Relaxed structures: C2/m Ni3Sn4(001) on Fm-3m ErAs(100)

2 cells of Ni3Sn4(001) on 3 of ErAs(100), with [010] along [011]; the film is strained by +0.4% and +0.3% in the plane and −0.1% along its normal. The learned potential PET-MAD placed the film on the substrate, for up to three pairs of terminations. DFT then relaxed up to 6 Å on each side of the interface, with the rest of the substrate held and the rest of the film rigid, and the same atoms of each slab alone.

The interface (15 As, 15 Er, 18 Ni and 24 Sn atoms), relaxed in r2SCAN+rVV10:
72
Lattice="4.0578 0 0 0 12.1735 0 0 0 40.96" pbc="T T F"
As 2.027 2.033 6.755
As 2.027 6.09 6.755
As 2.027 10.148 6.755
Er 4.054 0.005 6.903
Er 4.054 4.063 6.903
Er 4.054 8.12 6.903
As 4.054 0.002 9.738
Er 2.027 2.031 9.706
As 4.054 4.06 9.738
Er 2.027 6.089 9.706
As 4.054 8.118 9.738
Er 2.027 10.146 9.706
Er 0 0 12.629
As 2.029 2.029 12.629
Er 0 4.058 12.629
As 2.029 6.087 12.629
Er 0 8.116 12.629
As 2.029 10.145 12.629
As 0.003 4.064 15.432
As 0.003 0.004 15.532
Er 2.032 2.019 15.504
Er 2.032 6.123 15.487
As 0.004 8.135 15.535
Er 2.033 10.14 15.5
Er 0.001 4.053 18.175
Er 0.002 0.065 18.404
As 2.034 2.058 18.408
As 2.032 6.034 18.355
As 2.033 10.192 18.369
Er 0.005 8.052 18.495
Ni 2.07 2.152 20.823
Sn 2.061 9.718 21.027
Sn 0.04 3.832 21.187
Ni 0.03 8.183 21.219
Sn 2.06 6.576 21.313
Sn 0.038 0.527 21.579
Ni 0.036 10.344 22.53
Ni 2.066 4.333 22.621
Sn 2.067 1.923 23.456
Sn 0.037 7.966 23.641
Sn 2.066 10.873 24.087
Ni 0.037 0.374 24.225
Sn 0.037 4.737 24.17
Ni 2.067 6.406 24.302
Ni 2.066 0.725 25.907
Ni 0.037 6.812 25.907
Sn 0.038 2.457 26.018
Sn 2.067 8.544 26.018
Sn 2.067 5.27 26.648
Sn 0.038 11.357 26.648
Ni 2.067 2.939 27.591
Ni 0.038 9.026 27.591
Sn 2.066 0.612 28.533
Sn 0.037 6.699 28.533
Sn 0.038 3.427 29.16
Sn 2.067 9.514 29.16
Ni 2.066 5.156 29.273
Ni 0.037 11.243 29.273
Ni 0.037 5.538 30.906
Ni 2.066 11.625 30.906
Sn 0.036 1.132 31.073
Sn 2.065 7.218 31.073
Sn 2.066 3.973 31.588
Sn 0.037 10.059 31.588
Ni 2.065 1.589 32.618
Ni 0.036 7.676 32.618
Sn 0.033 5.364 33.661
Sn 2.062 11.45 33.661
Ni 2.062 3.766 34.029
Ni 0.033 9.853 34.029
Sn 0.035 2.188 34.12
Sn 2.064 8.274 34.12

The strained slab of C2/m Ni3Sn4(001) alone (18 Ni and 24 Sn atoms), relaxed in r2SCAN+rVV10:
42
Lattice="4.0578 0 0 0 12.1735 0 0 0 26.88" pbc="T T F"
Sn 0.045 3.748 6.922
Sn 2.074 9.834 6.922
Ni 2.074 2.17 6.999
Ni 0.045 8.257 6.999
Sn 0.045 0.553 7.379
Sn 2.074 6.639 7.379
Ni 2.074 4.316 8.421
Ni 0.045 10.402 8.421
Sn 2.074 1.944 9.433
Sn 0.045 8.031 9.433
Sn 0.045 4.787 9.953
Sn 2.074 10.874 9.953
Ni 0.045 0.372 10.098
Ni 2.074 6.458 10.098
Ni 2.074 0.76 11.754
Ni 0.045 6.846 11.754
Sn 0.046 2.491 11.865
Sn 2.075 8.578 11.865
Sn 2.074 5.305 12.496
Sn 0.045 11.391 12.496
Ni 2.075 2.974 13.438
Ni 0.046 9.06 13.438
Sn 2.074 0.646 14.381
Sn 0.045 6.733 14.381
Sn 0.046 3.462 15.007
Sn 2.075 9.548 15.007
Ni 2.074 5.191 15.121
Ni 0.045 11.277 15.121
Ni 0.044 5.573 16.754
Ni 2.073 11.659 16.754
Sn 0.044 1.166 16.92
Sn 2.073 7.253 16.92
Sn 2.073 4.007 17.436
Sn 0.044 10.094 17.436
Ni 2.073 1.623 18.465
Ni 0.044 7.71 18.465
Sn 0.041 5.398 19.508
Sn 2.07 11.485 19.508
Ni 2.07 3.801 19.876
Ni 0.041 9.887 19.876
Sn 0.043 2.222 19.967
Sn 2.072 8.309 19.967
